Relaxed surfaces of Li2MnSiS4 (I-4)

Miller indices refer to the conventional cell with roughly a = 5.6 Å, c = 10.3 Å. A slab's termination, or an adsorbate's site, needn't be the most stable one. Unless it was free, the lattice is the bulk crystal's, which may come from another functional.

A (101) slab (12 Li, 6 Mn, 24 S and 6 Si atoms), relaxed in r2SCAN with the first 16 atoms held:
48
Lattice="5.5683 0 0 0 11.7405 0 0 0 28.2041" pbc="T T F"
S 4.326 0.475 12.042
S 1.542 6.345 12.042
Mn 0 4.55 12.485
Mn 2.784 10.42 12.485
S 1.242 2.612 13.192
S 4.026 8.482 13.192
Si 0 0.954 13.711
Si 2.784 6.825 13.711
S 4.026 5.168 14.229
S 1.242 11.038 14.229
Li 2.784 3.229 14.936
Li 0 9.099 14.936
S 4.327 1.433 15.38
S 1.542 7.303 15.38
Li 0 5.504 16.162
Li 2.784 11.374 16.162
S 4.39 3.173 7.116
S 1.606 9.043 7.116
Mn 3.026 1.485 7.943
Mn 0.242 7.355 7.943
S 1.256 5.26 8.256
S 4.04 11.13 8.255
Si 5.562 3.641 8.767
Si 2.778 9.512 8.767
S 1.225 1.97 9.397
S 4.009 7.841 9.397
Li 2.819 5.831 9.934
Li 0.035 11.701 9.934
S 4.338 4.078 10.523
S 1.554 9.948 10.523
Li 2.796 2.314 11.219
Li 0.011 8.185 11.219
S 1.58 3.735 17.069
S 4.364 9.605 17.069
Mn 0.073 1.866 17.278
Mn 2.857 7.736 17.278
S 4.075 5.844 18.204
S 1.291 11.714 18.204
Si 2.852 4.157 18.728
Si 0.068 10.027 18.728
S 4.091 2.426 19.093
S 1.306 8.296 19.094
Li 3.214 0.25 19.504
Li 0.431 6.119 19.505
Li 0.404 2.823 20.364
Li 3.188 8.694 20.363
S 1.871 4.579 20.539
S 4.655 10.45 20.538

A (100) slab (8 Li, 4 Mn, 16 S and 4 Si atoms), relaxed in r2SCAN:
32
Lattice="5.5683 0 0 0 10.336 0 0 0 25.1171" pbc="T T F"
S 3.712 9.376 7.021
S 1.623 6.669 7.166
Li 2.66 0.745 8.292
Si 2.787 8.002 8.271
Li 5.247 9.845 8.64
Mn 0.261 5.647 8.722
S 1.249 3.731 9.736
S 4.071 6.894 9.664
S 1.608 9.211 9.695
S 4.368 1.337 9.971
Li 2.775 5.288 10.961
Si 0.013 2.677 11.107
Li 5.567 8.053 11.283
Mn 2.794 0.159 11.352
S 4.311 3.961 12.24
S 1.205 1.538 12.488
S 1.567 6.707 12.626
S 4.029 9.13 12.875
Li 2.772 2.884 13.832
Mn 5.546 5.328 13.762
Si 2.758 7.845 14.008
Li 5.564 0.121 14.155
S 3.972 6.505 15.144
S 1.163 4.043 15.42
S 1.523 8.899 15.38
S 4.269 1.726 15.453
Mn 2.51 0.479 16.395
Li 3.093 4.677 16.476
Si 5.553 2.835 16.845
Li 0.113 5.917 16.823
S 1.149 1.504 17.951
S 4.628 4.21 18.094

A (101) slab (24 Li, 12 Mn, 48 S and 12 Si atoms), relaxed in r2SCAN with the first 36 atoms held:
96
Lattice="11.1366 0 0 0 11.7405 0 0 0 28.9866" pbc="T T F"
Li 2.784 2.275 12.042
Li 8.352 2.275 12.042
Li 0 8.145 12.042
Li 5.568 8.145 12.042
S 4.326 0.475 12.825
S 9.894 0.475 12.825
S 1.542 6.345 12.825
S 7.11 6.345 12.825
Mn 0 4.55 13.268
Mn 5.568 4.55 13.268
Mn 2.784 10.42 13.268
Mn 8.352 10.42 13.268
S 1.242 2.612 13.975
S 6.81 2.612 13.975
S 4.026 8.482 13.975
S 9.594 8.482 13.975
Si 0 0.954 14.493
Si 5.568 0.954 14.493
Si 2.784 6.825 14.493
Si 8.352 6.825 14.493
S 4.026 5.168 15.011
S 9.595 5.168 15.011
S 1.242 11.038 15.011
S 6.811 11.038 15.011
Li 2.784 3.229 15.719
Li 8.352 3.229 15.719
Li 0 9.099 15.719
Li 5.568 9.099 15.719
S 4.327 1.433 16.162
S 9.895 1.433 16.162
S 1.542 7.303 16.162
S 7.111 7.303 16.162
Li 0 5.504 16.944
Li 5.568 5.504 16.944
Li 2.784 11.374 16.944
Li 8.352 11.374 16.944
S 10.213 3.178 7.68
S 1.709 9.179 7.724
S 7.475 9.193 7.737
S 4.617 3.368 7.766
Li 3.556 5.458 8.236
Li 0.713 11.342 8.193
Mn 8.774 1.754 8.816
Mn 0.38 7.528 8.765
Mn 3.504 1.658 8.927
Mn 6.269 7.622 8.933
S 4.235 11.15 8.911
S 7.041 5.381 9.02
S 1.354 5.375 9.053
S 9.729 11.335 9.189
Si 0.13 3.635 9.423
Si 2.935 9.561 9.431
Si 5.749 3.791 9.523
Si 8.483 9.618 9.506
S 4.079 7.748 9.828
S 1.384 1.903 9.916
S 6.818 2.008 10.065
S 9.665 7.904 10.105
Li 8.488 5.861 10.897
Li 5.624 11.717 10.856
Li 0.144 0.06 11.02
Li 2.833 5.941 10.961
S 10.023 3.977 11.118
S 4.386 4.121 11.139
S 1.68 9.914 11.117
S 7.16 9.907 11.16
S 1.496 3.709 17.662
S 7.106 3.751 17.674
S 4.306 9.607 17.679
S 9.872 9.596 17.664
Mn 5.647 1.921 18.156
Mn 8.416 7.781 18.164
Mn 11.115 1.952 18.285
Mn 2.789 7.824 18.262
S 4.008 5.802 18.736
S 1.207 11.688 18.804
S 6.846 11.703 18.775
S 9.6 5.842 18.863
Si 2.723 4.177 19.394
Si 8.301 4.209 19.43
Si 11.098 10.031 19.409
Si 5.512 10.115 19.414
S 3.949 2.412 19.738
S 6.757 8.368 19.773
S 1.182 8.372 19.901
S 9.551 2.585 19.952
Li 8.562 0.504 20.337
Li 0.276 6.198 20.433
Li 5.625 6.386 20.356
Li 2.901 0.305 20.455
S 7.165 4.75 21.111
S 10.017 10.568 21.119
S 1.797 4.579 21.158
S 4.555 10.54 21.157
Li 5.337 3.355 21.331
Li 8.266 9.121 21.354

A (112) slab (16 Li, 8 Mn, 32 S and 8 Si atoms), relaxed in r2SCAN with the first 24 atoms held:
64
Lattice="7.8748 0 0 0 12.994 0 0 0 26.5439" pbc="T T F"
Li 0 0 12.404
Mn 3.937 0 12.404
Si 1.969 3.249 12.404
Li 5.906 3.249 12.404
Li 0 6.497 12.404
Mn 3.937 6.497 12.404
Si 1.969 9.746 12.404
Li 5.906 9.746 12.404
S 1.969 1.219 13.066
S 0.212 4.213 13.14
S 3.725 4.214 13.139
S 1.969 7.716 13.066
S 0.212 10.71 13.14
S 3.725 10.711 13.139
S 5.906 0.962 13.404
S 5.906 7.459 13.404
Li 1.969 0.862 15.536
Si 5.906 0.862 15.536
Mn 0 4.111 15.536
Li 3.937 4.111 15.536
Li 1.969 7.359 15.536
Si 5.906 7.359 15.536
Mn 0 10.608 15.536
Li 3.937 10.608 15.536
S 5.821 5.767 7.117
S 5.821 12.264 7.117
Si 5.871 5.683 9.095
Si 5.871 12.18 9.095
Li 4.018 2.368 9.233
Li 4.018 8.865 9.233
Li 1.991 5.645 9.536
Li 1.991 12.142 9.536
Mn 7.716 2.386 9.666
Mn 7.716 8.883 9.666
S 7.673 0.085 10.012
S 4.139 0.15 10.038
S 5.825 3.669 9.99
S 4.139 6.647 10.038
S 7.673 6.582 10.012
S 5.825 10.166 9.99
S 1.963 3.323 10.246
S 1.963 9.82 10.246
S 5.895 5.326 16.157
S 5.895 11.823 16.157
S 4.167 1.847 16.301
S 7.636 1.835 16.328
S 4.167 8.344 16.301
S 7.636 8.332 16.328
S 1.965 5.041 16.543
S 1.965 11.538 16.543
Mn 3.438 1.303 18.488
Mn 3.438 7.8 18.488
Li 5.935 5.195 18.578
Li 5.935 11.692 18.578
Li 0.177 1.41 18.686
Si 1.898 4.838 18.709
Li 0.177 7.907 18.686
Si 1.898 11.335 18.709
S 1.934 2.81 19.397
S 1.934 9.307 19.397
S 0.185 5.717 19.518
S 3.713 5.713 19.477
S 0.185 12.214 19.518
S 3.713 12.21 19.477

A (211) slab (20 Li, 10 Mn, 40 S and 10 Si atoms), relaxed in r2SCAN with the first 28 atoms held:
80
Lattice="11.7405 0 0 -5.2819 11.2753 0 0 0 26.035" pbc="T T F"
S 2.754 0.528 10.86
S 5.983 6.166 10.86
Si -0.366 3.953 11.377
Si 2.863 9.591 11.377
S -0.845 1.889 11.632
S 2.384 7.526 11.632
Mn 7.779 5.019 11.982
Mn -0.732 10.657 11.982
S 7.161 2.742 12.462
S -1.35 8.379 12.462
Li 0.954 0.447 12.587
Li 4.184 6.085 12.587
S 3.847 3.642 12.974
S 7.076 9.28 12.974
Li 9.099 1.513 13.192
Li 0.588 7.15 13.192
S 0.113 4.791 13.281
S 3.342 10.428 13.281
Si 5.504 2.578 13.798
Si -3.007 8.216 13.798
S 5.025 0.514 14.053
S 8.255 6.151 14.053
Mn 1.909 3.644 14.403
Mn 5.138 9.282 14.403
S 1.291 1.367 14.883
S 4.52 7.004 14.883
Li -1.687 4.71 15.008
Li 1.543 10.347 15.008
S 7.304 5.623 7.685
S -1.207 11.261 7.685
S 0.747 0.953 8.044
S 3.976 6.591 8.044
Li 2.208 2.891 8.217
Li 5.437 8.528 8.217
S 8.33 1.576 8.443
S -0.181 7.214 8.443
Mn 5.97 1.334 8.536
Mn -2.541 6.972 8.536
Li 8.583 3.842 8.551
Li 0.072 9.48 8.551
S 4.767 3.393 8.901
Si 5.536 5.418 8.892
S -3.744 9.031 8.901
Si -2.976 11.056 8.892
Mn 10.444 0.863 9.39
Mn 1.932 6.501 9.39
S 1.337 4.217 10.101
S 4.566 9.855 10.101
S -2.065 4.959 10.486
S 1.165 10.597 10.486
Li 7.828 1.32 10.728
Li -0.683 6.958 10.728
Li 3.329 2.906 10.829
Li 6.558 8.544 10.829
S 9.737 2.272 15.362
S 1.226 7.91 15.362
Li 3.188 0.249 15.71
S 6.057 3.446 15.659
Li 6.418 5.886 15.71
S -2.454 9.084 15.659
Si -0.34 1.237 16.324
Si 2.89 6.875 16.324
S 2.347 4.765 16.454
S 5.576 10.403 16.454
Mn 7.868 2.32 16.847
Mn -0.643 7.957 16.847
Li 4.207 3.379 17.214
Li 7.436 9.017 17.214
S 7.2 0.035 17.339
S -1.311 5.673 17.339
Li 0.493 4.116 17.895
Li 3.722 9.754 17.895
S 3.807 1.091 17.951
S 7.036 6.729 17.951
Si 8.501 5.352 18.078
Si -0.01 10.989 18.079
S 0.098 1.862 18.204
S 3.327 7.499 18.204
S 8.114 3.535 18.893
S -0.397 9.172 18.893
